Relaxed structures: amorphous SiO2/HfO2 with an oxide layer of 75% Gd and 25% Nb

Each slab has the added oxide between SiO2 below and HfO2 above. Learned potentials melted, quenched and relaxed it. DFT then relaxed only its middle, for up to 12 steps.

A slab (Gd6Hf24Nb2O110Si24), relaxed in r2SCAN:
166
Lattice="10.5 0 0 0 10.5 0 0 0 29" pbc="T T F"
O 6.88 1.986 5.121
O 9.453 3.037 5.111
O 0.9 5.006 5.215
O 8.8 5.603 5.335
O 7.811 8.13 5.356
O 8.746 0.333 5.494
O 3.539 5.602 5.512
O 6.226 5.941 5.614
Si 8.409 1.913 5.697
Si 9.922 4.499 5.731
O 1.839 7.519 5.725
O 4.389 0.881 5.774
O 4.967 3.49 5.82
Si 5.539 1.998 6.044
Si 2.026 5.938 5.978
Si 7.684 6.596 5.957
O 10.185 8.838 6.043
O 2.057 10.131 6.026
Si 4.941 5.082 6.131
Si 8.664 9.329 6.104
Si 1.22 8.806 6.468
Si 3.386 0.126 6.815
O 8.416 2.32 7.268
O 10.035 4.465 7.36
O 3.985 9.291 7.501
O 5.978 1.661 7.59
O 1.813 5.718 7.579
O 7.998 6.759 7.572
O 8.048 9.364 7.624
O 4.933 5.23 7.734
O 3.024 1.074 8.058
O 1.264 8.725 8.089
O 1.68 3.224 8.157
Si 0.859 4.606 8.274
O 5.887 7.891 8.283
Si 7.259 2.281 8.383
Si 7.469 8.053 8.424
Si 4.512 8.521 8.802
Si 2.784 2.36 8.964
O 6.739 3.699 8.991
Si 5.232 4.319 9.03
O 4.173 3.126 9.113
O 3.562 7.288 9.235
O 9.851 10.017 9.27
Si 0.665 9.101 9.525
O 7.88 1.365 9.597
O 0.501 5.052 9.78
O 4.591 9.57 10.031
O 7.695 8.111 10.056
O 0.443 7.664 10.198
Si 9.088 0.528 10.3
O 4.945 5.227 10.33
O 2.3 2.018 10.466
Si 3.92 6.442 10.57
O 1.554 10.009 10.552
Si 0.829 6.237 10.845
O 10.265 1.469 10.909
Si 1.3 0.989 11.211
O 2.485 6.034 11.211
O 8.582 10.066 11.506
O 4.693 7.432 11.559
Si 7.613 8.777 11.569
Si 4.675 9.07 11.573
O 6.186 9.419 12.067
O 0.264 6.182 12.301
O 3.633 9.558 12.647
O 1.559 1.004 12.816
O 7.918 7.707 12.757
Gd 1.948 6.246 13.711
O 8.886 0.68 14.224
O 3.976 6.912 14.338
Si 7.872 7.511 14.38
O 4.505 1.058 14.452
Nb 2.583 1.275 14.462
O 2.855 3.179 14.583
Gd 4.621 9.207 14.597
O 0.372 5.182 14.723
O 8.176 6.012 14.953
O 9.197 8.273 14.983
O 6.605 8.18 15.169
O 2.398 9.98 15.346
Gd 10.434 10.054 15.264
Si 8.312 1.631 15.353
O 1.209 7.755 15.4
O 9.174 3.008 15.515
O 0.947 1.576 15.634
O 6.748 2.022 15.582
O 5.402 4.645 15.719
Hf 4.851 2.698 15.761
Hf 0.566 3.574 15.829
Hf 10.076 6.614 15.95
Hf 4.24 6.234 16.133
O 2.521 5.254 16.277
O 4.107 8.299 16.534
O 8.467 0.608 16.735
O 3.384 1.726 16.684
Gd 7.439 4.982 16.93
O 10.228 4.875 17.174
Hf 2.177 8.54 17.158
O 8.56 6.949 17.355
Gd 6.886 8.411 17.568
O 0.599 10.074 17.566
O 5.563 2.86 17.724
O 5.76 6.447 17.697
O 1.274 3.18 17.838
O 0.628 7.112 17.768
O 5.886 10.443 17.814
O 8.073 3.127 17.887
Hf 1.963 1.245 18.035
Nb 7.215 1.478 18.095
Hf 1.726 5.321 18.183
O 3.064 6.969 18.29
O 2.979 9.883 18.451
O 3.414 4.72 19.143
O 8.53 8.696 19.17
Gd 9.755 3.407 19.277
Hf 9.592 6.88 19.289
O 8.506 1.085 19.407
O 3.413 1.632 19.411
O 8.524 5.271 19.366
Hf 4.677 6.494 19.426
Hf 9.983 10.087 19.419
Hf 4.629 10.366 19.404
Hf 4.658 3.219 19.467
O 5.473 8.436 19.692
O 0.677 1.297 19.754
O 5.942 1.492 19.889
O 5.803 4.907 19.946
O 0.64 5.184 19.859
O 0.534 8.481 19.968
O 4.651 3.22 21.529
O 9.9 3.216 21.52
O 4.651 6.721 21.527
O 9.899 6.719 21.52
O 4.652 10.223 21.528
O 9.901 10.22 21.524
O 1.931 3.222 21.716
O 7.18 3.223 21.722
O 1.93 6.72 21.72
O 7.18 6.724 21.727
O 1.931 10.219 21.719
O 7.181 10.225 21.722
Hf 0.816 1.47 22.001
Hf 6.065 1.473 22.011
Hf 0.818 4.969 22.002
Hf 6.068 4.973 22.012
Hf 0.818 8.47 22.004
Hf 6.069 8.474 22.01
Hf 3.402 3.22 23.111
Hf 8.656 3.22 23.109
Hf 3.404 6.719 23.112
Hf 8.658 6.721 23.112
Hf 3.404 10.22 23.111
Hf 8.655 10.223 23.111
O 2.259 1.473 23.527
O 4.701 1.47 23.488
O 7.51 1.474 23.536
O 9.953 1.471 23.48
O 2.259 4.97 23.533
O 4.702 4.972 23.487
O 7.512 4.971 23.538
O 9.954 4.968 23.477
O 2.259 8.471 23.534
O 4.702 8.47 23.484
O 7.512 8.477 23.538
O 9.954 8.466 23.48

A slab (Gd6Hf24Nb2O110Si24), relaxed in r2SCAN:
166
Lattice="10.5 0 0 0 10.5 0 0 0 30" pbc="T T F"
O 8.882 0.385 5.245
O 0.942 1.291 5.338
O 3.593 0.827 5.472
O 0.524 9.231 5.467
O 6.196 0.616 5.557
O 0.556 6.672 5.699
Si 10.387 0.167 5.824
O 7.774 2.646 6.037
O 2.601 3.229 5.98
Si 7.65 1.052 6.09
Si 2.325 1.642 6.081
O 9.667 4.363 6.196
O 2.803 8.039 6.204
Si 1.197 8.036 6.32
O 5.389 7.23 6.387
Si 4.857 0.524 6.455
O 7.023 5.058 6.46
Si 8.195 3.984 6.817
O 4.294 5.002 6.791
Si 0.125 5.529 6.765
Si 5.708 5.776 7.048
Si 4.173 8.086 7.064
Si 2.924 4.26 7.195
O 4.696 9.592 7.157
O 10.269 0.291 7.435
O 1.544 5.079 7.425
O 7.701 0.554 7.642
O 2.305 1.253 7.684
O 4.858 1.587 7.713
O 9.619 6.216 7.859
O 0.794 8.129 7.917
O 8.791 8.791 8.339
Si 8.999 10.402 8.345
O 8.339 3.732 8.413
Si 3.509 1.893 8.591
O 3.242 3.494 8.6
O 5.988 5.991 8.636
O 3.883 7.493 8.558
Si 9.894 7.629 8.596
Si 4.897 6.758 9.612
O 9.133 0.262 9.929
Si 8.309 3.853 10.013
O 3.695 1.268 10.062
O 10.102 7.493 10.175
O 8.51 5.41 10.483
O 5.617 7.875 10.538
O 9.66 3.102 10.568
O 6.983 3.217 10.621
O 4.058 5.757 10.581
O 0.635 5.187 10.864
Si 9.839 6.166 11.029
O 1.663 2.576 11.068
Si 0.478 3.629 11.352
O 7.128 9.856 11.379
Si 2.987 1.768 11.474
Si 8.744 10.46 11.508
Gd 6.159 1.602 11.659
Si 6.163 8.607 11.862
Si 3.454 5.975 12.08
O 8.345 1.357 12.224
O 4.175 2.586 12.162
O 2.744 0.416 12.333
O 2.764 7.376 12.395
O 9.695 9.558 12.395
O 9.532 6.616 12.56
O 4.95 9.395 12.673
O 2.573 4.767 12.78
O 7.02 7.608 12.767
O 0.123 3.704 12.933
O 4.651 6.009 13.252
O 7.529 5.004 13.421
Si 8.069 6.501 13.394
Si 3.618 10.083 13.432
Gd 8.559 3.094 13.68
O 6.287 2.328 13.826
Gd 4.44 3.785 14.044
Gd 0.201 8.582 14.088
O 2.592 9.102 14.202
Hf 1.272 4.578 14.46
Hf 3.344 7.168 14.479
O 4.264 0.539 14.571
O 1.403 6.646 14.693
O 2.37 3 14.794
O 8.55 7.077 14.804
O 8.351 1.482 15.201
O 0.743 0.383 15.276
O 9.941 3.996 15.342
Hf 6.037 1.175 15.514
O 3.585 5.364 15.541
O 9.415 9.233 15.81
O 4.378 8.052 15.999
O 4.633 2.64 16.092
Nb 9.598 0.561 16.23
Gd 2.545 1.348 16.288
O 6.946 10.066 16.321
Gd 7.589 7.993 16.531
O 1.333 4.62 16.83
Si 10.418 3.773 16.896
O 0.28 2.182 17.099
O 4.715 0.373 17.349
O 6.747 2.025 17.265
Hf 3.278 4.996 17.413
Hf 4.065 8.8 17.792
O 9.388 4.393 17.966
O 5.201 4.502 18.035
O 8.754 0.696 18.073
Nb 5.13 2.632 18.089
O 3.015 6.825 18.127
O 2.381 9.968 18.095
O 3.017 2.978 18.2
O 8.871 8.211 18.184
Hf 6.702 0.066 18.393
O 5.954 8.719 18.4
O 5.647 1.458 19.541
Hf 9.282 1.456 19.89
Hf 9.417 4.764 19.926
Hf 9.425 8.545 19.948
O 0.209 2.823 19.984
O 0.911 5.221 19.997
O 3.569 8.485 20.022
O 0.08 10.423 20.014
Hf 2.154 3.265 20.111
O 3.459 4.895 20.082
Hf 2.337 6.687 20.056
Hf 2.044 10.001 20.053
O 8.066 3.15 20.247
O 0.907 8.087 20.157
O 7.871 10.156 20.196
O 2.892 1.371 20.352
O 8.494 6.574 20.352
O 5.517 6.648 21.405
O 5.424 3.163 21.516
O 5.445 10.138 21.509
O 8.918 1.336 21.908
Hf 4.498 1.379 21.908
O 8.877 8.485 21.946
O 2.966 3.269 21.994
O 8.941 4.763 21.954
Hf 4.545 4.912 21.995
O 3.043 6.687 21.986
Hf 4.546 8.403 22.007
O 2.974 9.998 22.004
Hf 7.429 3.142 22.264
Hf 7.428 6.645 22.264
Hf 7.429 10.143 22.267
O 6.539 1.393 22.889
O 0.514 3.133 22.92
O 6.54 4.893 22.882
O 0.513 6.638 22.923
O 6.538 8.393 22.89
O 0.513 10.137 22.932
Hf 9.951 1.391 23.636
Hf 9.953 4.891 23.624
Hf 9.951 8.391 23.632
O 3.591 1.389 23.81
O 3.593 4.893 23.808
O 3.595 8.391 23.82
Hf 2.265 3.138 23.857
Hf 2.266 6.639 23.859
Hf 2.266 10.137 23.862
O 8.737 3.141 23.983
O 8.735 6.635 23.979
O 8.734 10.137 23.989
O 1.226 1.391 24.706
O 1.226 4.886 24.696
O 1.224 8.385 24.704

A slab (Gd6Hf24Nb2O110Si24), relaxed in r2SCAN:
166
Lattice="10.5 0 0 0 10.5 0 0 0 29" pbc="T T F"
O 8.595 2.858 5.035
O 0.786 3.398 5.211
O 10.207 0.818 5.299
O 5.875 2.416 5.356
O 2.65 5.409 5.373
O 3.262 2.797 5.51
Si 10.053 2.413 5.637
O 3.583 8.041 5.583
O 1.741 9.798 5.575
O 4.184 0.282 5.795
Si 7.246 3.088 5.936
Si 2.167 3.931 5.915
Si 4.482 1.883 6.04
O 9.866 8.601 5.993
O 5.073 6.066 6.147
Si 0.245 10.005 6.109
O 7.181 4.684 6.219
Si 3.532 6.531 6.187
O 7.477 7.368 6.185
Si 3.209 9.513 6.171
Si 6.567 6.095 6.722
Si 8.673 8.107 7.017
O 10.048 2.59 7.247
O 7.49 2.323 7.345
O 2.063 4.099 7.549
O 4.572 2.184 7.63
O 2.935 6.519 7.708
O 0.291 10.341 7.7
O 3.147 9.309 7.773
O 8.343 9.506 7.812
Si 8.811 2.454 8.267
O 6.499 6.269 8.343
O 8.938 7.068 8.287
Si 2.335 5.307 8.62
Si 9.527 10.202 8.709
O 8.953 1.144 9.224
Si 4.331 1.857 9.186
O 8.857 3.757 9.164
O 4.656 0.282 9.3
Si 7.687 6.793 9.322
Si 3.775 9.456 9.26
O 3.603 4.757 9.491
O 2.864 2.119 9.752
O 1.235 5.706 9.78
O 4.838 8.38 9.848
O 5.552 2.565 10.008
O 10.105 9.502 10.013
O 7.365 8.164 10.099
O 2.518 9.455 10.301
O 7.873 5.689 10.473
Si 8.596 4.282 10.65
Si 6.052 8.614 10.943
Si 3.834 4.934 11.071
O 9.992 7.186 11.123
Si 0.44 5.881 11.223
O 10.054 4.495 11.331
O 7.648 3.231 11.437
O 3.512 6.488 11.372
Gd 1.686 2.248 11.538
Si 5.975 3.094 11.473
Si 10.018 8.787 11.457
O 5.336 4.577 11.58
O 6.152 10.054 11.631
Si 2.406 9.554 11.913
O 2.84 4.063 12.012
O 10.127 1.606 12.249
O 5.794 7.539 12.166
Gd 7.921 0.842 12.259
O 0.941 8.954 12.302
O 8.837 9.335 12.332
O 2.749 0.532 12.451
O 5.783 2.045 12.647
Si 4.265 7.23 12.593
O 3.564 8.713 12.692
O 1.019 6.023 12.753
Gd 4.844 0.196 13.703
Si 10.383 1.955 13.858
O 1.285 2.779 13.859
O 4.039 6.394 13.918
Gd 2.439 4.66 14.197
O 7.313 0.302 14.323
O 9.127 2.759 14.445
Hf 0.115 7.019 14.361
O 10.387 0.489 14.61
O 9.582 8.49 15.132
O 9.353 5.874 15.272
O 4.248 9.282 15.343
O 4.073 1.411 15.385
O 4.071 4.199 15.524
O 1.59 6.559 15.502
Nb 8.724 10.372 15.492
Gd 4.269 7.165 16.048
O 6.525 2.883 16.178
Gd 8.537 3.492 16.43
O 6.554 6.475 16.399
O 7.649 9.064 16.547
Nb 4.736 2.865 16.582
Hf 8.522 7.213 16.606
O 8.809 1.071 16.922
Hf 3.638 10.43 16.928
O 5.469 0.279 17.412
O 2.761 8.387 17.435
O 3.248 5.693 17.512
O 3.385 1.9 17.732
O 10.203 7.814 17.663
Hf 1.513 6.7 17.832
O 0.559 4.904 17.873
O 8.339 5.389 17.962
O 5.241 7.954 18.008
O 0.781 1.234 18.08
O 5.304 4.287 18.308
Hf 6.425 6.041 18.332
Hf 6.615 9.515 18.374
O 8.678 3.002 18.664
O 7.731 7.666 18.75
Hf 9.598 1.255 19.065
O 3.092 10.23 19.081
O 8.321 10.148 19.197
Hf 9.819 4.585 19.326
Hf 2.219 1.55 19.392
Hf 3.69 5.016 19.417
Hf 3.847 8.407 19.462
Hf 9.517 8.403 19.512
O 2.542 6.776 19.631
O 2.913 3.317 19.812
O 10.374 6.535 19.93
O 0.289 2.848 20.001
O 5.232 6.405 19.961
O 5.48 9.647 19.984
O 0.208 9.972 19.97
O 4.117 1.236 21.569
O 9.367 1.242 21.563
O 4.113 4.74 21.567
O 9.362 4.742 21.564
O 4.116 8.24 21.57
O 9.365 8.234 21.567
O 1.393 1.235 21.765
O 6.645 1.236 21.756
O 1.391 4.737 21.77
O 6.64 4.737 21.757
O 1.393 8.23 21.768
O 6.642 8.237 21.758
Hf 5.527 2.986 22.048
Hf 5.526 6.486 22.047
Hf 0.278 2.986 22.051
Hf 0.276 6.483 22.057
Hf 0.28 9.984 22.05
Hf 5.526 9.987 22.051
Hf 8.114 1.236 23.146
Hf 8.111 4.736 23.148
Hf 8.111 8.235 23.149
Hf 2.864 1.234 23.154
Hf 2.865 4.734 23.155
Hf 2.864 8.233 23.157
O 4.157 2.985 23.521
O 9.405 2.988 23.519
O 4.16 6.486 23.523
O 9.406 6.485 23.528
O 4.157 9.989 23.526
O 9.406 9.989 23.517
O 1.715 2.985 23.581
O 6.964 2.986 23.574
O 1.717 6.484 23.587
O 6.964 6.487 23.572
O 1.715 9.982 23.58
O 6.965 9.987 23.575

A slab (Gd6Hf24Nb2O110Si24), relaxed in r2SCAN:
166
Lattice="10.5 0 0 0 10.5 0 0 0 29" pbc="T T F"
O 8.186 3.61 5.042
O 2.804 2.815 5.06
O 5.684 2.677 5.208
O 4.209 0.537 5.271
O 9.304 6.249 5.298
O 7.726 0.898 5.426
O 0.268 4.088 5.381
O 0.856 7.983 5.483
Si 4.201 2.12 5.633
Si 7.235 2.443 5.716
Si 9.264 4.665 5.715
O 8.827 8.846 5.724
O 6.186 9.282 5.704
O 3.549 8.567 5.791
Si 1.425 3.113 5.952
Si 9.853 7.605 6.034
Si 4.667 9.713 6.092
Si 7.643 9.903 6.117
O 0.707 1.694 6.346
Si 2.077 8.446 6.466
O 1.689 9.894 7.071
O 4.124 2.274 7.239
O 7.365 2.613 7.338
O 1.978 3.761 7.337
O 8.797 4.752 7.269
Si 0.971 0.713 7.629
O 2.145 7.383 7.699
O 10.065 7.369 7.661
O 4.688 10.034 7.681
O 7.71 10.076 7.728
Si 2.926 2.761 8.206
Si 7.881 3.848 8.256
O 10.11 0.345 8.391
O 1.993 1.491 8.636
Si 0.854 7.152 8.664
Si 8.624 0.05 8.936
O 6.726 4.555 9.127
Si 4.564 9.802 9.318
O 9.062 3.517 9.371
O 3.53 3.529 9.492
O 7.901 1.357 9.574
O 0.997 5.857 9.644
O 0.617 8.421 9.665
O 6.082 9.541 9.816
O 4.116 0.741 9.98
O 3.717 8.646 10.068
O 8.564 9.574 10.24
Si 8.656 2.434 10.497
Si 6.79 4.658 10.755
Si 3.876 3.918 11.017
Si 7.106 9.737 11.028
O 5.257 4.745 11.22
O 7.596 5.946 11.23
Si 0.358 8.379 11.243
O 9.857 1.76 11.297
Si 1.32 5.694 11.258
O 7.529 3.295 11.398
Si 3.551 1.044 11.471
O 1.964 1.402 11.452
O 2.764 4.984 11.51
O 9.52 7.633 11.703
O 1.563 7.308 11.77
O 6.903 0.535 11.909
O 4.172 2.544 11.87
O 0.497 9.818 11.9
O 6.935 8.385 11.982
Si 0.554 0.94 12.051
O 0.197 4.989 12.113
Si 8.041 7.199 12.148
Gd 3.804 8.211 12.247
O 3.924 10.354 12.486
Gd 6.722 1.943 13.489
O 0.378 1.26 13.598
O 8.134 6.756 13.687
Gd 9.653 4.929 14.014
O 6.348 4.095 14.114
O 5.07 6.503 14.21
O 8.681 2.938 14.316
O 2.796 8.058 14.265
O 7.95 0.347 14.482
O 3.77 4.049 14.701
Si 5.117 4.933 14.715
Nb 9.572 1.013 15.019
O 0.793 5.121 15.488
Gd 6.965 7.101 15.559
O 10.251 9.972 15.924
O 1.184 2.309 16.012
Hf 2.271 3.952 16.047
Nb 3.249 7.658 15.974
O 8.579 5.686 16.056
Gd 7.624 3.606 16.302
O 5.791 5.275 16.263
O 5.002 8.537 16.365
O 5.927 2.222 16.516
O 3.306 5.834 16.542
O 9.124 1.913 16.646
O 1.632 7.994 16.952
Gd 10.338 5.698 17.564
Hf 0.328 9.359 17.733
O 1.662 0.456 17.839
Hf 0.323 2.092 17.832
O 1.297 3.962 17.913
O 3.777 3.757 17.968
O 9.145 3.876 18.112
Hf 4.881 5.613 18.131
O 9.443 7.766 18.066
O 4.355 0.371 18.27
Hf 5.219 2.258 18.301
O 3.849 7.449 18.325
O 6.418 7.067 18.396
Hf 5.153 9.012 18.418
O 9.711 0.377 18.466
O 6.294 4.213 18.681
O 6.929 9.453 19.156
O 6.909 1.886 19.295
Hf 8.096 7.586 19.547
Hf 2.672 0.464 19.582
Hf 2.459 3.933 19.638
O 1.383 5.82 19.552
O 1.475 9.11 19.557
Hf 8.247 0.433 19.742
O 1.451 2.16 19.685
Hf 8.001 3.778 19.697
Hf 2.474 7.419 19.786
O 8.772 5.715 20.034
O 3.933 2.214 20.121
O 3.958 5.544 20.065
O 4.023 9.167 20.168
O 9.203 2.224 20.254
O 9.154 9.135 20.291
O 2.731 0.431 21.799
O 7.983 0.424 21.8
O 2.728 3.919 21.796
O 7.979 3.928 21.799
O 2.733 7.425 21.795
O 7.981 7.424 21.8
O 0.009 0.424 21.997
O 5.261 0.425 21.99
O 0.007 3.925 21.995
O 5.257 3.923 21.993
O 0.009 7.423 21.989
O 5.259 7.425 21.996
Hf 4.142 2.173 22.283
Hf 9.395 2.174 22.283
Hf 4.146 5.674 22.279
Hf 9.393 5.674 22.284
Hf 4.147 9.176 22.281
Hf 9.395 9.173 22.284
Hf 1.481 0.424 23.385
Hf 6.73 0.424 23.383
Hf 1.48 3.923 23.382
Hf 6.728 3.923 23.383
Hf 1.481 7.422 23.378
Hf 6.731 7.423 23.386
O 2.775 5.673 23.749
O 0.332 2.175 23.811
O 2.774 2.175 23.759
O 5.581 2.173 23.809
O 8.022 2.176 23.754
O 0.334 5.677 23.808
O 5.583 5.674 23.808
O 8.024 5.676 23.758
O 0.334 9.171 23.809
O 2.775 9.176 23.751
O 5.584 9.178 23.811
O 8.025 9.174 23.756

A slab (Gd6Hf24Nb2O110Si24), relaxed in r2SCAN:
166
Lattice="10.5 0 0 0 10.5 0 0 0 29" pbc="T T F"
O 7.322 1.73 5.151
O 6.641 9.567 5.231
O 9.236 10.458 5.26
O 7.495 7.1 5.417
O 0.609 8.67 5.376
O 7.77 4.581 5.469
O 1.306 0.767 5.62
Si 7.697 0.242 5.703
O 10.034 6.24 5.682
O 4.83 7.526 5.819
O 2.22 6.694 5.877
Si 0.179 10.134 5.914
Si 6.352 8.117 5.963
O 3.028 2.708 6.09
Si 7.357 3.101 6.058
Si 8.454 5.959 6.059
O 4.219 4.967 6.179
Si 0.727 7.261 6.177
Si 3.73 6.478 6.443
O 5.844 3.1 6.675
Si 1.938 1.7 6.792
Si 4.263 3.494 6.846
O 8.655 2.882 6.986
O 7.672 0.173 7.338
O 6.643 8.289 7.546
O 0.143 10.117 7.545
O 0.671 2.4 7.592
O 8.443 6.073 7.692
O 0.541 7.594 7.777
O 2.887 0.908 7.878
O 3.634 6.554 8.041
Si 9.725 2.888 8.174
Si 7.491 9.409 8.346
O 3.903 3.24 8.438
Si 0.024 8.908 8.625
O 8.897 8.718 8.712
O 10.012 4.357 8.808
Si 3.973 5.118 8.967
O 5.594 5.078 9.042
Si 9.106 5.649 9.123
Si 3.036 0.955 9.521
O 9.213 2.142 9.546
O 4.424 0.178 9.739
O 6.925 10.031 9.696
O 7.86 5.362 10.077
O 0.376 8.777 10.174
O 1.919 0.08 10.285
O 3.312 5.374 10.348
O 10.146 6.226 10.28
O 2.827 2.306 10.437
Si 6.358 5.013 10.453
Si 5.66 10.233 10.651
Si 9.449 2.505 11.107
O 6.335 3.543 11.145
Si 1.369 9.43 11.26
O 1.38 4.305 11.442
O 5.781 6.142 11.448
O 5.491 8.822 11.396
O 0.385 1.975 11.597
Si 1.85 2.742 11.643
Si 0.038 5.285 11.558
O 5.883 0.957 11.667
O 9.406 4.065 11.776
O 2.532 8.461 11.779
O 8.264 1.893 12.009
Si 6.656 2.272 12.089
Gd 2.782 6.254 12.278
Si 5.895 7.531 12.282
O 0.647 9.928 12.674
O 0.436 6.159 12.822
O 7.36 7.574 12.943
O 2.483 2.431 13.101
O 4.717 7.408 13.379
O 6.44 2.668 13.62
O 3.57 4.816 13.712
Gd 3.071 9.193 13.903
O 4.794 10.466 14.088
Gd 9.364 3.464 14.208
O 2.42 7.182 14.496
Nb 10.435 10.127 14.522
O 9.531 1.26 14.75
Nb 2.783 3.451 14.804
O 0.916 3.956 14.791
Hf 7.998 7.428 14.778
O 9.868 8.311 14.895
O 9.074 5.597 14.958
Si 6.216 2.881 15.228
Gd 4.493 6.24 15.332
O 1.533 10.152 15.333
Gd 0.699 6.245 15.407
O 4.925 3.772 15.481
O 7.19 9.093 15.461
O 7.67 3.516 15.648
Hf 5.561 10.091 15.745
O 6.759 6.284 15.859
O 2.904 1.968 16.033
O 4.1 8.615 15.986
O 6.297 1.474 16.058
O 2.687 5.051 16.304
Hf 8.102 5.162 17.069
Gd 8.229 1.793 17.413
O 9.805 6.397 17.358
O 9.645 0.114 17.477
O 9.551 3.592 17.529
O 4.553 10.473 17.647
O 4.483 6.774 17.772
Hf 3.301 8.608 17.856
Hf 3.037 1.48 17.954
O 6.867 3.775 18.016
O 3.901 3.362 18.106
O 1.894 7.2 18.103
Hf 3.124 5.255 18.24
O 2.016 10.094 18.287
O 7.346 6.17 18.608
O 1.351 1.973 18.808
O 6.731 8.809 19.004
Hf 0.153 0.016 19.075
O 6.741 1.47 19.089
Hf 0.11 6.755 19.121
O 1.439 4.931 19.176
Hf 5.538 3.224 19.279
Hf 0.023 3.437 19.269
Hf 5.856 7.044 19.296
Hf 5.672 10.369 19.372
O 9.5 1.669 19.745
O 10.011 8.627 19.657
O 4.215 8.658 19.7
O 4.236 1.522 19.762
O 4.596 5.154 19.768
O 9.525 5.156 19.836
O 0.286 3.38 21.403
O 5.534 3.385 21.396
O 0.288 6.886 21.402
O 5.536 6.882 21.395
O 0.287 10.382 21.407
O 5.536 10.382 21.396
O 3.005 3.383 21.588
O 8.26 3.384 21.596
O 3.01 6.884 21.596
O 8.258 6.886 21.591
O 3.009 10.386 21.589
O 8.262 10.383 21.596
Hf 4.125 1.635 21.876
Hf 9.377 1.634 21.888
Hf 4.122 5.133 21.878
Hf 9.373 5.136 21.882
Hf 4.125 8.635 21.876
Hf 9.377 8.633 21.887
Hf 1.539 3.382 22.986
Hf 6.786 3.383 22.983
Hf 1.539 6.883 22.987
Hf 6.786 6.883 22.981
Hf 1.543 10.383 22.988
Hf 6.789 10.382 22.982
O 5.493 1.636 23.349
O 0.244 1.635 23.364
O 2.688 1.633 23.405
O 7.934 1.633 23.409
O 0.241 5.138 23.354
O 2.683 5.129 23.407
O 5.489 5.134 23.353
O 7.931 5.136 23.406
O 0.247 8.632 23.362
O 2.689 8.636 23.405
O 5.493 8.634 23.35
O 7.935 8.631 23.409
